Relaxed structures from a DFT study of these cases:
- dichlorobis(cyclopentadienyl)hafnium adsorbed on amorphous MoO3 with 4.1 OH per nm² (a model of molybdenum's native oxide)
- the reaction HfCp2Cl2 → Hf(C5H5)2Cl* + Cl* (HfCp2Cl2 = dichlorobis(cyclopentadienyl)hafnium) on amorphous MoO3 with 4.1 OH per nm² (a model of molybdenum's native oxide)
- the reaction O-H* + HfCp2Cl2 → O-Hf(C5H5)2Cl* + HCl (HfCp2Cl2 = dichlorobis(cyclopentadienyl)hafnium) on amorphous MoO3 with 4.1 OH per nm² (a model of molybdenum's native oxide)
- the reaction O-H* + HfCp2Cl2 → O-Hf(C5H5)Cl2* + CpH (HfCp2Cl2 = dichlorobis(cyclopentadienyl)hafnium) on amorphous MoO3 with 4.1 OH per nm² (a model of molybdenum's native oxide)

They can include metastable forms and reference structures, such as a clean host or a free molecule. Learned potentials proposed many of the starting structures, and made any amorphous part.

A slab (C10Cl2H16HfMo24O75), relaxed in r2SCAN+rVV10 with the first 43 atoms held:
128
Lattice="13 0 0 -6.5 11.2583 0 0 0 32.5" pbc="T T F"
O -2.15 4.494 6
O -0.95 9.185 7.228
O 8.567 1.091 7.396
Mo -2.117 4.834 7.626
O -1.539 6.527 7.747
O 6.435 5.624 7.984
O 9.152 5.327 8.115
O -0.499 4.086 8.322
O 10.257 3.019 8.43
O 5.812 8.746 8.506
O 2.169 2.164 8.592
O 3.189 4.625 8.637
Mo -1.074 8.255 8.609
O 0.763 7.199 8.722
Mo 8.962 1.84 8.828
O 2.924 8.847 8.979
O 7.749 3.328 9.081
Mo 7.602 5.463 9.164
O -2.623 8.65 9.317
O 4.824 2.537 9.488
Mo 2.947 3.269 9.6
O 0.022 9.267 9.84
O 9.829 0.616 9.915
O -0.38 1.605 9.936
O 7.693 7.056 9.885
Mo 1.635 8.255 9.87
Mo -0.29 3.282 9.985
O -5.095 9.765 10.029
O 7.378 1.193 10.089
Mo 6.277 8.704 10.109
O -2.503 11.09 10.23
Mo 6.331 2.698 10.397
O 1.331 3.843 10.587
O 6.424 4.612 10.554
O -1.199 6.78 10.633
O 5.244 7.024 10.683
O 5.21 9.742 10.908
Mo -3.538 9.984 10.949
O 9.081 5.018 10.977
O -1.529 3.874 11.064
O 2.178 7.141 11.236
O 3.85 4.557 11.278
O 2.118 9.838 11.312
O 3.044 2.04 11.439
Mo 9.046 0.267 11.645
O 9.103 2.423 11.691
Mo 4.911 5.76 11.884
O 5.954 2.435 12.049
O -2.741 8.574 11.969
Mo 9.737 4.035 12.234
Mo -1.516 7.243 12.255
O 7.052 8.286 12.433
O -4.09 10.891 12.355
O 10.34 0.189 12.697
O 0.151 7.76 12.766
O 7.553 0.531 12.852
O 0.846 2.001 12.998
O -2.15 5.77 12.959
O 3.917 6.704 13.045
Mo 2.766 1.663 13.113
O 6.022 5.079 13.204
Mo 1.962 7.187 13.194
O 11.122 3.127 13.523
O 4.51 0.728 13.647
O 8.584 4.367 13.582
O 3.289 3.075 13.871
Mo 6.292 1.114 14.02
O 1.555 5.753 13.989
Mo 7.062 8.381 14.174
Mo -0.483 2.294 14.252
O 2.263 8.427 14.336
O -1.867 8.085 14.42
O 6.716 2.775 14.604
Mo 7.083 4.647 14.75
H 3.864 4.919 14.803
O -4.495 9.157 14.813
O 5.647 9.248 14.829
O 2.106 0.766 14.928
O 7.175 6.725 14.86
H -2.274 10.819 14.933
O 12.013 0.795 14.984
H 2.869 9.678 15.006
O 6.595 0.194 15.391
O 0.158 3.31 15.471
O 3.331 10.445 15.456
C 4.128 5.127 15.843
H 4.477 7.37 15.831
O -2.471 10.443 15.824
H -0.673 4.725 15.887
H 8.566 6.865 16.043
Mo -2.433 8.441 16.007
O 5.487 4.732 16.106
O 8.204 4.624 16.17
O -1.342 5.388 16.194
C 3.883 6.557 16.217
O -3.504 6.842 16.357
Mo 4.888 10.482 16.388
Mo -4.39 11.072 16.437
O 10.367 3.026 16.623
H 2.973 3.3 16.653
C 3.178 4.357 16.747
O -6.103 10.668 16.718
Mo 10.062 4.698 16.856
O -1.124 8.2 17.012
C 2.87 6.626 17.1
H 10.818 1.533 17.182
H 7.331 2.608 17.195
H 4.815 1.725 17.331
C 2.408 5.27 17.395
O 4.765 9.192 17.447
O -3.805 9.325 17.391
O 11.003 0.616 17.516
O 2.487 0.947 17.623
H 2.466 7.519 17.553
H -4.494 8.785 17.801
C 6.673 2.719 18.041
H 1.561 5.045 18.029
C 5.344 2.248 18.111
Hf 5.227 4.744 18.251
Cl 6.843 6.503 18.362
O 10.014 4.925 18.52
C 6.983 3.351 19.27
C 4.826 2.583 19.383
H 7.918 3.829 19.521
H 3.822 2.383 19.729
Cl 3.873 5.713 19.966
C 5.842 3.259 20.102
H 5.747 3.67 21.094

A slab (C10Cl2H16HfMo24O75), relaxed in r2SCAN+rVV10 with the first 43 atoms held:
128
Lattice="13 0 0 -6.5 11.2583 0 0 0 32.5" pbc="T T F"
O -2.15 4.494 6
O -0.95 9.185 7.228
O 8.567 1.091 7.396
Mo -2.117 4.834 7.626
O -1.539 6.527 7.747
O 6.435 5.624 7.984
O 9.152 5.327 8.115
O -0.499 4.086 8.322
O 10.257 3.019 8.43
O 5.812 8.746 8.506
O 2.169 2.164 8.592
O 3.189 4.625 8.637
Mo -1.074 8.255 8.609
O 0.763 7.199 8.722
Mo 8.962 1.84 8.828
O 2.924 8.847 8.979
O 7.749 3.328 9.081
Mo 7.602 5.463 9.164
O -2.623 8.65 9.317
O 4.824 2.537 9.488
Mo 2.947 3.269 9.6
O 0.022 9.267 9.84
O 9.829 0.616 9.915
O -0.38 1.605 9.936
O 7.693 7.056 9.885
Mo 1.635 8.255 9.87
Mo -0.29 3.282 9.985
O -5.095 9.765 10.029
O 7.378 1.193 10.089
Mo 6.277 8.704 10.109
O -2.503 11.09 10.23
Mo 6.331 2.698 10.397
O 1.331 3.843 10.587
O 6.424 4.612 10.554
O -1.199 6.78 10.633
O 5.244 7.024 10.683
O 5.21 9.742 10.908
Mo -3.538 9.984 10.949
O 9.081 5.018 10.977
O -1.529 3.874 11.064
O 2.178 7.141 11.236
O 3.85 4.557 11.278
O 2.118 9.838 11.312
O 3.053 2.057 11.457
Mo 9.023 0.252 11.621
O 9.077 2.449 11.694
Mo 4.911 5.756 11.887
O -2.707 8.593 11.978
O 5.968 2.433 12.052
Mo 9.678 4.034 12.269
Mo -1.508 7.232 12.258
O 7.113 8.317 12.379
O -4.079 10.903 12.35
O 10.33 0.204 12.654
O 0.155 7.733 12.785
O 7.54 0.509 12.851
O -2.138 5.748 12.936
O 0.858 2.047 12.994
Mo 2.757 1.692 13.134
O 6.101 5.07 13.08
O 3.921 6.672 13.079
Mo 1.96 7.072 13.216
O 11.109 3.109 13.487
O 4.558 0.736 13.629
O 8.61 4.387 13.601
O 3.317 3.08 13.898
O 1.493 5.589 13.858
Mo 6.292 1.168 13.996
Mo 7.052 8.379 14.117
Mo -0.504 2.288 14.23
O -1.925 8.003 14.462
O 2.208 8.2 14.483
O 6.609 2.844 14.619
O 5.628 9.241 14.698
O 7.122 6.688 14.765
O -4.535 9.151 14.792
O 2.108 0.75 14.9
O 11.99 0.756 14.898
Mo 6.789 4.759 14.889
H -2.27 10.755 14.943
H 2.82 9.576 14.992
O 3.293 10.411 15.276
O 6.581 0.226 15.351
O 0.088 3.271 15.49
H -0.785 4.722 15.833
O 5.373 4.898 15.758
O -2.5 10.397 15.826
O -1.516 5.348 16.049
Mo -2.458 8.394 16.051
O 8.076 4.645 16.179
Mo 4.821 10.466 16.266
Mo -4.435 11.046 16.411
O 10.258 2.94 16.482
O -3.544 6.824 16.469
O 6.838 10.637 16.649
Mo 9.937 4.602 16.769
H 8.542 6.949 16.793
O -1.118 8.208 17.023
H 10.695 1.498 17.07
H 4.02 6.657 17.141
O 4.644 9.153 17.285
O 10.901 0.577 17.4
O -3.85 9.312 17.389
O 2.409 0.901 17.615
H 3.724 4.041 17.623
H -4.564 8.811 17.818
C 3.792 6.207 18.093
Cl 6.831 7.146 18.071
C 3.633 4.835 18.346
O 9.952 4.787 18.442
Cl 6.45 3.502 18.644
C 3.638 6.906 19.32
H 3.711 7.976 19.444
Hf 5.695 5.556 19.598
C 3.39 4.668 19.734
H 3.233 3.726 20.237
C 3.358 5.955 20.325
H 8.735 5.366 20.437
H 7.602 7.767 20.842
C 7.812 5.555 20.964
C 7.207 6.818 21.168
H 3.17 6.168 21.365
H 7.132 3.512 21.507
C 6.962 4.576 21.524
C 5.973 6.621 21.819
C 5.817 5.223 22.038
H 5.277 7.394 22.106
H 4.983 4.744 22.528

A slab (C10Cl2H16HfMo24O75), relaxed in r2SCAN+rVV10 with the first 43 atoms held:
128
Lattice="13 0 0 -6.5 11.2583 0 0 0 32.5" pbc="T T F"
O -2.15 4.494 6
O -0.95 9.185 7.228
O 8.567 1.091 7.396
Mo -2.117 4.834 7.626
O -1.539 6.527 7.747
O 6.435 5.624 7.984
O 9.152 5.327 8.115
O -0.499 4.086 8.322
O 10.257 3.019 8.43
O 5.812 8.746 8.506
O 2.169 2.164 8.592
O 3.189 4.625 8.637
Mo -1.074 8.255 8.609
O 0.763 7.199 8.722
Mo 8.962 1.84 8.828
O 2.924 8.847 8.979
O 7.749 3.328 9.081
Mo 7.602 5.463 9.164
O -2.623 8.65 9.317
O 4.824 2.537 9.488
Mo 2.947 3.269 9.6
O 0.022 9.267 9.84
O 9.829 0.616 9.915
O -0.38 1.605 9.936
O 7.693 7.056 9.885
Mo 1.635 8.255 9.87
Mo -0.29 3.282 9.985
O -5.095 9.765 10.029
O 7.378 1.193 10.089
Mo 6.277 8.704 10.109
O -2.503 11.09 10.23
Mo 6.331 2.698 10.397
O 1.331 3.843 10.587
O 6.424 4.612 10.554
O -1.199 6.78 10.633
O 5.244 7.024 10.683
O 5.21 9.742 10.908
Mo -3.538 9.984 10.949
O 9.081 5.018 10.977
O -1.529 3.874 11.064
O 2.178 7.141 11.236
O 3.85 4.557 11.278
O 2.118 9.838 11.312
O 3.05 2.043 11.44
Mo 9.048 0.271 11.647
O 9.102 2.414 11.69
Mo 4.912 5.758 11.886
O 5.956 2.434 12.049
O -2.738 8.574 11.972
Mo 9.741 4.033 12.229
Mo -1.52 7.238 12.255
O 7.076 8.321 12.427
O -4.086 10.891 12.356
O 10.343 0.186 12.696
O 0.146 7.761 12.773
O 7.558 0.538 12.866
O 0.846 1.988 12.986
O -2.15 5.762 12.952
O 3.92 6.703 13.044
Mo 2.771 1.663 13.113
O 6.007 5.048 13.198
Mo 1.958 7.194 13.19
O 11.12 3.12 13.513
O 8.577 4.365 13.583
O 4.513 0.736 13.65
O 3.267 3.08 13.879
Mo 6.296 1.129 14.028
O 1.564 5.763 13.998
Mo -0.478 2.292 14.239
Mo 7.077 8.381 14.17
O 2.272 8.437 14.324
O -1.891 8.042 14.43
O 6.707 2.791 14.613
Mo 7.102 4.669 14.745
H 3.895 4.88 14.824
O 7.155 6.706 14.789
O -4.488 9.143 14.842
O 5.657 9.24 14.838
O 2.108 0.75 14.917
H -2.263 10.801 14.92
O 12.037 0.795 14.986
H 2.883 9.697 14.996
O 6.591 0.212 15.404
O 0.18 3.322 15.437
O 3.348 10.458 15.448
H 4.472 7.39 15.731
H -0.674 4.757 15.789
O -2.461 10.427 15.812
C 4.155 5.144 15.852
Mo -2.419 8.43 16.021
O 5.524 4.807 16.143
O -1.365 5.403 16.081
O 8.207 4.6 16.195
C 3.895 6.587 16.163
O -3.477 6.832 16.439
Mo 4.904 10.478 16.386
Mo -4.376 11.065 16.429
O 10.422 2.999 16.523
H 8.566 6.927 16.597
O -6.085 10.655 16.728
H 3.032 3.343 16.76
C 3.213 4.408 16.794
Mo 10.085 4.658 16.795
O -1.072 8.231 16.984
H 10.863 1.532 17.15
C 2.889 6.685 17.053
H 7.027 2.653 17.303
C 2.442 5.338 17.414
O -3.771 9.334 17.412
O 11.031 0.621 17.508
H 2.479 7.593 17.47
O 4.747 9.2 17.454
O 2.509 0.95 17.605
H -4.462 8.835 17.869
H 4.527 1.974 17.994
H 1.607 5.135 18.071
C 6.525 2.943 18.213
Cl 6.883 6.838 18.192
Hf 5.226 5.064 18.264
O 10.093 4.853 18.467
C 5.202 2.59 18.568
C 7.057 3.749 19.247
H 8.041 4.191 19.272
C 4.917 3.173 19.824
Cl 3.922 6.22 19.906
C 6.062 3.89 20.244
H 3.978 3.114 20.354
H 6.148 4.475 21.146

A slab (C10ClH15HfMo24O75), relaxed in r2SCAN+rVV10 with the first 43 atoms held:
126
Lattice="13 0 0 -6.5 11.2583 0 0 0 32.5" pbc="T T F"
O -2.151 4.494 6
O -0.95 9.185 7.229
O 8.567 1.091 7.396
Mo -2.117 4.834 7.626
O -1.539 6.527 7.747
O 6.435 5.624 7.984
O 9.152 5.327 8.115
O -0.499 4.087 8.322
O 10.257 3.019 8.43
O 5.813 8.746 8.506
O 2.169 2.164 8.592
O 3.189 4.625 8.637
Mo -1.074 8.255 8.609
O 0.763 7.199 8.722
Mo 8.963 1.84 8.828
O 2.924 8.847 8.979
O 7.749 3.328 9.081
Mo 7.602 5.463 9.164
O -2.623 8.65 9.317
O 4.824 2.537 9.488
Mo 2.947 3.269 9.6
O 0.022 9.267 9.84
O 9.829 0.616 9.915
O -0.38 1.605 9.937
O 7.693 7.056 9.885
Mo 1.635 8.255 9.87
Mo -0.291 3.282 9.985
O -5.095 9.765 10.029
O 7.378 1.193 10.089
Mo 6.277 8.704 10.109
O -2.503 11.09 10.23
Mo 6.331 2.698 10.397
O 1.331 3.843 10.587
O 6.424 4.612 10.554
O -1.199 6.78 10.633
O 5.244 7.024 10.683
O 5.21 9.742 10.908
Mo -3.538 9.984 10.949
O 9.081 5.018 10.977
O -1.529 3.874 11.064
O 2.178 7.141 11.236
O 3.85 4.557 11.278
O 2.118 9.838 11.312
O 3.045 2.061 11.473
Mo 9.036 0.249 11.624
O 9.084 2.449 11.692
Mo 4.91 5.761 11.887
O -2.713 8.586 11.977
O 5.988 2.462 12.06
Mo 9.676 4.037 12.273
Mo -1.517 7.22 12.265
O -4.085 10.9 12.345
O 7.069 8.259 12.352
O 10.34 0.189 12.661
O 0.148 7.728 12.781
O 7.567 0.53 12.853
O -2.124 5.712 12.922
O 0.845 2 13.007
Mo 2.755 1.672 13.149
O 6.117 5.121 13.096
O 3.914 6.672 13.075
Mo 1.95 7.068 13.214
O 4.606 0.756 13.546
O 11.098 3.075 13.477
O 8.613 4.391 13.616
O 3.292 3.061 13.937
O 1.491 5.582 13.856
Mo 6.307 1.211 13.971
Mo 7.028 8.382 14.086
Mo -0.529 2.239 14.221
O -1.95 7.891 14.453
O 2.2 8.196 14.479
O 6.581 2.888 14.623
O 5.601 9.233 14.668
O -4.591 9.263 14.663
H -2.191 10.626 14.716
O 7.169 6.719 14.826
O 2.215 0.684 14.884
O 11.962 0.707 14.891
Mo 6.797 4.801 14.907
H 2.815 9.502 15.082
O 6.585 0.282 15.342
O 3.284 10.325 15.415
O 0.072 3.218 15.482
O -2.386 10.322 15.622
O 5.376 4.933 15.779
H -0.781 4.675 15.874
O -1.497 5.301 16.13
Mo -2.369 8.344 16.078
O 8.049 4.622 16.23
Mo 4.871 10.429 16.289
Mo -4.331 10.848 16.332
O 10.238 2.897 16.446
H 2.506 3.545 16.435
O -3.483 6.767 16.572
O -6.077 10.652 16.574
Mo 9.93 4.553 16.799
H 8.699 7.06 16.994
O -0.986 8.239 17.007
H 10.726 1.443 17.082
O -3.782 9.238 17.144
H 5.83 2.706 17.264
O 4.873 9.103 17.307
O 10.992 0.548 17.434
H 5.364 0.077 17.487
C 2.413 3.703 17.5
O 2.656 0.731 17.589
H 0.476 2.707 17.988
H 4.259 4.826 17.988
C 5.666 2.166 18.185
C 5.429 0.776 18.307
C 1.334 3.27 18.321
C 3.339 4.373 18.322
O 9.924 4.655 18.475
Hf 3.355 1.997 19.057
C 5.68 2.72 19.493
C 1.598 3.679 19.642
C 5.259 0.476 19.673
H 5.864 3.753 19.743
C 2.853 4.337 19.656
H -1.481 10.767 20.085
C 5.42 1.677 20.409
H 0.979 3.479 20.5
H 3.332 4.771 20.521
Cl 2.284 0.883 20.875
H 5.336 1.777 21.48

A slab (C10Cl2H16HfMo24O75), relaxed in r2SCAN+rVV10 with the first 43 atoms held:
128
Lattice="13 0 0 -6.5 11.2583 0 0 0 32.5" pbc="T T F"
O -2.15 4.494 6
O -0.95 9.185 7.228
O 8.567 1.091 7.396
Mo -2.117 4.834 7.626
O -1.539 6.527 7.747
O 6.435 5.624 7.984
O 9.152 5.327 8.115
O -0.499 4.086 8.322
O 10.257 3.019 8.43
O 5.812 8.746 8.506
O 2.169 2.164 8.592
O 3.189 4.625 8.637
Mo -1.074 8.255 8.609
O 0.763 7.199 8.722
Mo 8.962 1.84 8.828
O 2.924 8.847 8.979
O 7.749 3.328 9.081
Mo 7.602 5.463 9.164
O -2.623 8.65 9.317
O 4.824 2.537 9.488
Mo 2.947 3.269 9.6
O 0.022 9.267 9.84
O 9.829 0.616 9.915
O -0.38 1.605 9.936
O 7.693 7.056 9.885
Mo 1.635 8.255 9.87
Mo -0.29 3.282 9.985
O -5.095 9.765 10.029
O 7.378 1.193 10.089
Mo 6.277 8.704 10.109
O -2.503 11.09 10.23
Mo 6.331 2.698 10.397
O 1.331 3.843 10.587
O 6.424 4.612 10.554
O -1.199 6.78 10.633
O 5.244 7.024 10.683
O 5.21 9.742 10.908
Mo -3.538 9.984 10.949
O 9.081 5.018 10.977
O -1.529 3.874 11.064
O 2.178 7.141 11.236
O 3.85 4.557 11.278
O 2.118 9.838 11.312
O 3.039 2.05 11.439
Mo 9.01 0.253 11.616
O 9.047 2.441 11.649
Mo 4.92 5.753 11.896
O -2.681 8.61 11.991
O 5.96 2.439 12.052
Mo 9.667 4.005 12.251
Mo -1.498 7.244 12.253
O -4.083 10.898 12.348
O 7.162 8.305 12.39
O 10.307 0.214 12.664
O 7.521 0.516 12.836
O 0.152 7.736 12.775
O 0.824 2.006 12.973
O -2.161 5.77 12.975
Mo 2.725 1.712 13.118
O 6.105 5.162 13.116
O 3.901 6.676 13.086
Mo 1.973 7.018 13.209
O 11.067 3.04 13.447
O 4.531 0.763 13.635
O 8.583 4.361 13.564
O 1.441 5.517 13.748
O 3.265 3.115 13.863
Mo 6.274 1.176 13.984
Mo 7.118 8.377 14.126
Mo -0.561 2.195 14.211
O -1.894 8.063 14.494
O 2.129 8.091 14.541
O 6.575 2.84 14.626
H -2.368 5.412 14.697
O 5.683 9.221 14.697
O 7.282 6.712 14.847
O -4.481 9.177 14.808
O 11.894 0.672 14.902
O 2.084 0.794 14.888
H -2.289 10.875 14.946
Mo 6.86 4.733 14.963
H 2.81 9.408 15.074
O 6.567 0.217 15.33
O 3.282 10.241 15.376
O 0.001 3.13 15.491
O -2.252 4.878 15.507
O 5.455 4.949 15.841
O -2.502 10.508 15.834
H 8.603 6.888 15.999
H 0.424 5.624 16.103
Mo -2.475 8.513 16.055
O 8.127 4.591 16.175
Mo 4.844 10.393 16.294
Mo -4.435 11.156 16.436
O -3.554 6.98 16.499
O -6.146 10.705 16.654
C 1.105 5.668 16.94
O -1.187 8.271 17.099
Mo 10.038 4.747 17.198
H 1.562 3.52 17.291
O 4.859 9.028 17.263
H 10.705 1.391 17.415
H 1.227 7.845 17.393
O -3.831 9.454 17.438
O 10.876 0.426 17.5
O 10.141 3.081 17.464
O 2.377 1.062 17.597
C 1.706 4.552 17.56
C 1.517 6.834 17.632
H -4.526 8.911 17.827
O -1.544 5.388 18.052
C 2.501 5.025 18.633
C 2.397 6.435 18.667
Cl 8.585 5.392 18.909
Hf 0.137 5.538 19.228
H 3.079 4.409 19.305
H 2.907 7.096 19.35
H -2.187 7.638 19.602
H 0.297 8.619 19.771
Cl -0.002 3.263 19.949
C -1.396 7.253 20.227
C -0.082 7.76 20.302
C -1.483 6.113 21.062
H -2.348 5.48 21.178
C 0.648 6.936 21.204
H 1.676 7.074 21.501
C -0.224 5.929 21.676
H 0.038 5.13 22.35

A slab (H6Mo24O75), relaxed in r2SCAN+rVV10 with the first 43 atoms held:
105
Lattice="13 0 0 -6.5 11.2583 0 0 0 32.5" pbc="T T F"
O -2.151 4.494 6
O -0.95 9.185 7.229
O 8.567 1.091 7.396
Mo -2.117 4.834 7.626
O -1.539 6.527 7.747
O 6.435 5.624 7.984
O 9.152 5.327 8.115
O -0.499 4.087 8.322
O 10.257 3.019 8.43
O 5.813 8.746 8.506
O 2.169 2.164 8.592
O 3.189 4.625 8.637
Mo -1.074 8.255 8.609
O 0.763 7.199 8.722
Mo 8.963 1.84 8.828
O 2.924 8.847 8.979
O 7.749 3.328 9.081
Mo 7.602 5.463 9.164
O -2.623 8.65 9.317
O 4.824 2.537 9.488
Mo 2.947 3.269 9.6
O 0.022 9.267 9.84
O 9.829 0.616 9.915
O -0.38 1.605 9.937
O 7.693 7.056 9.885
Mo 1.635 8.255 9.87
Mo -0.291 3.282 9.985
O -5.095 9.765 10.029
O 7.378 1.193 10.089
Mo 6.277 8.704 10.109
O -2.503 11.09 10.23
Mo 6.331 2.698 10.397
O 1.331 3.843 10.587
O 6.424 4.612 10.554
O -1.199 6.78 10.633
O 5.244 7.024 10.683
O 5.21 9.742 10.908
Mo -3.538 9.984 10.949
O 9.081 5.018 10.977
O -1.529 3.874 11.064
O 2.178 7.141 11.236
O 3.85 4.557 11.278
O 2.118 9.838 11.312
O 3.036 2.049 11.445
Mo 9.023 0.251 11.62
O 9.067 2.453 11.716
Mo 4.91 5.759 11.886
O -2.71 8.594 11.976
O 5.971 2.442 12.054
Mo 9.664 4.044 12.287
Mo -1.507 7.235 12.258
O 7.125 8.263 12.402
O -4.091 10.895 12.351
O 10.325 0.201 12.658
O 7.53 0.497 12.841
O 0.163 7.733 12.77
O -2.147 5.754 12.933
O 0.851 2.057 13.009
Mo 2.745 1.694 13.127
O 6.116 5.104 13.096
O 3.919 6.668 13.073
Mo 1.95 7.055 13.214
O 11.102 3.131 13.494
O 4.562 0.716 13.578
O 8.604 4.409 13.625
O 1.482 5.563 13.832
O 3.341 3.075 13.874
Mo 6.277 1.148 13.976
Mo 7.029 8.37 14.134
Mo -0.523 2.291 14.239
O -1.872 8.004 14.43
O 2.198 8.165 14.494
O 6.577 2.831 14.619
O 5.627 9.29 14.631
H -2.277 10.693 14.842
O 2.145 0.756 14.887
O 11.934 0.764 14.887
Mo 6.703 4.721 14.909
O 7.041 6.714 14.876
O -4.538 9.101 14.862
H 2.825 9.52 15.034
O 6.56 0.209 15.334
O 3.279 10.362 15.326
O 0.058 3.247 15.52
O 5.274 4.865 15.746
O -2.491 10.353 15.735
H -0.824 4.691 15.895
Mo -2.507 8.354 15.993
O -1.567 5.317 16.056
H 8.431 6.884 16.091
O 7.962 4.632 16.225
O -3.626 6.784 16.319
Mo 4.828 10.473 16.279
Mo -4.416 11.011 16.377
O 10.151 2.926 16.501
O -6.164 10.708 16.583
Mo 9.863 4.6 16.763
H 10.62 1.463 17.114
O -1.256 8.135 17.071
O 4.798 9.115 17.249
O 10.873 0.552 17.432
O -3.886 9.268 17.369
O 2.49 0.79 17.625
H -3.56 9.387 18.269
O 9.888 4.807 18.425

A slab (C5Cl2H10HfMo24O75), relaxed in r2SCAN+rVV10 with the first 43 atoms held:
117
Lattice="13 0 0 -6.5 11.2583 0 0 0 32.5" pbc="T T F"
O -2.151 4.494 6
O -0.95 9.185 7.229
O 8.567 1.091 7.396
Mo -2.117 4.834 7.626
O -1.539 6.527 7.747
O 6.435 5.624 7.984
O 9.152 5.327 8.115
O -0.499 4.087 8.322
O 10.257 3.019 8.43
O 5.813 8.746 8.506
O 2.169 2.164 8.592
O 3.189 4.625 8.637
Mo -1.074 8.255 8.609
O 0.763 7.199 8.722
Mo 8.963 1.84 8.828
O 2.924 8.847 8.979
O 7.749 3.328 9.081
Mo 7.602 5.463 9.164
O -2.623 8.65 9.317
O 4.824 2.537 9.488
Mo 2.947 3.269 9.6
O 0.022 9.267 9.84
O 9.829 0.616 9.915
O -0.38 1.605 9.937
O 7.693 7.056 9.885
Mo 1.635 8.255 9.87
Mo -0.291 3.282 9.985
O -5.095 9.765 10.029
O 7.378 1.193 10.089
Mo 6.277 8.704 10.109
O -2.503 11.09 10.23
Mo 6.331 2.698 10.397
O 1.331 3.843 10.587
O 6.424 4.612 10.554
O -1.199 6.78 10.633
O 5.244 7.024 10.683
O 5.21 9.742 10.908
Mo -3.538 9.984 10.949
O 9.081 5.018 10.977
O -1.529 3.874 11.064
O 2.178 7.141 11.236
O 3.85 4.557 11.278
O 2.118 9.838 11.312
O 3.033 2.055 11.453
Mo 9.029 0.244 11.624
O 9.099 2.449 11.729
Mo 4.912 5.756 11.884
O -2.697 8.605 11.971
O 5.977 2.452 12.057
Mo 9.678 4.054 12.281
Mo -1.514 7.223 12.262
O -4.097 10.905 12.343
O 7.169 8.228 12.372
O 10.33 0.183 12.669
O 0.137 7.699 12.807
O 7.545 0.512 12.851
O -2.131 5.72 12.924
O 0.859 2.118 13.004
Mo 2.774 1.687 13.139
O 6.147 5.119 13.088
O 3.919 6.628 13.083
Mo 1.917 6.93 13.231
O 11.145 3.121 13.513
O 4.577 0.712 13.556
O 8.629 4.407 13.63
O 1.429 5.389 13.72
O 3.38 3.062 13.888
Mo 6.286 1.169 13.976
Mo 6.995 8.381 14.088
Mo -0.479 2.309 14.241
O -1.997 7.946 14.433
O 5.502 9.321 14.461
O 6.583 2.859 14.619
O 2.138 7.897 14.59
O 2.1 0.745 14.837
O -4.642 9.178 14.792
H -2.269 10.629 14.752
O 11.994 0.718 14.86
Mo 6.708 4.745 14.9
O 7.022 6.757 14.872
O 6.556 0.253 15.347
O 2.99 10.444 15.303
O 0.073 3.247 15.545
O 5.278 4.895 15.731
O -2.457 10.335 15.664
Mo 4.584 10.466 15.795
H -0.845 4.781 15.872
O -1.612 5.37 16.034
Mo -2.463 8.362 16.043
O 7.969 4.672 16.228
H 8.414 6.992 16.391
Mo -4.286 11.136 16.427
O 10.184 2.948 16.453
O -3.633 6.855 16.509
Mo 9.852 4.603 16.77
O -1.112 8.129 16.981
O -5.966 10.883 16.962
H 10.802 1.473 17.091
O 4.789 9.374 17.125
O 11.02 0.536 17.293
O -3.738 9.406 17.347
O 2.829 1.028 17.474
H -4.416 9.032 17.977
H 0.708 2.181 18.329
O 9.915 4.734 18.441
Hf 5.656 10.735 18.783
C 0.316 1.647 19.182
Cl 7.034 8.703 19.157
H 11.244 2.456 19.376
C -0.983 1.789 19.729
H 2.007 0.323 19.761
Cl 3.713 9.829 19.807
C 1 0.667 19.934
C 11.907 0.908 20.827
C 0.123 0.201 20.945
H 11.03 0.763 21.435
H -6.159 10.685 21.664
